Relaxed structures from a DFT study of a free-standing 0.58 nm diameter [2-1-10] nanowire of Pd2Si (P-62m); 12 atoms per repeat

They can include metastable forms, forms that only their symmetry keeps from distorting, and reference structures, such as a clean host or a free molecule. Many lattices were held, and may come from another functional.

A wire (8 Pd and 4 Si atoms), relaxed in PBEsol:
12
Lattice="6.4791 0 0 0 16.8 0 0 -8.4 14.5492" pbc="T F F"
Si 3.182 4.198 5.42
Pd 0.869 4.01 5.512
Pd 4.819 5.95 5.524
Pd 4.962 3.733 6.83
Si 0.127 5.65 7.045
Pd 2.536 5.694 7.144
Pd 2.577 2.431 7.153
Si 0.267 2.353 7.355
Si 3.324 4.03 8.735
Pd 4.966 5.675 8.692
Pd 0.92 4.138 8.777
Pd 5.122 2.538 9.109

A wire (8 Pd and 4 Si atoms), relaxed in r2SCAN:
12
Lattice="6.4791 0 0 0 16.8 0 0 -8.4 14.5492" pbc="T F F"
Si 3.188 4.212 5.415
Pd 0.875 4.009 5.486
Pd 4.831 5.962 5.493
Pd 4.963 3.742 6.838
Si 0.12 5.644 7.044
Pd 2.531 5.712 7.14
Pd 2.572 2.407 7.157
Si 0.262 2.345 7.369
Si 3.332 4.03 8.728
Pd 4.966 5.699 8.712
Pd 0.924 4.133 8.793
Pd 5.105 2.504 9.121
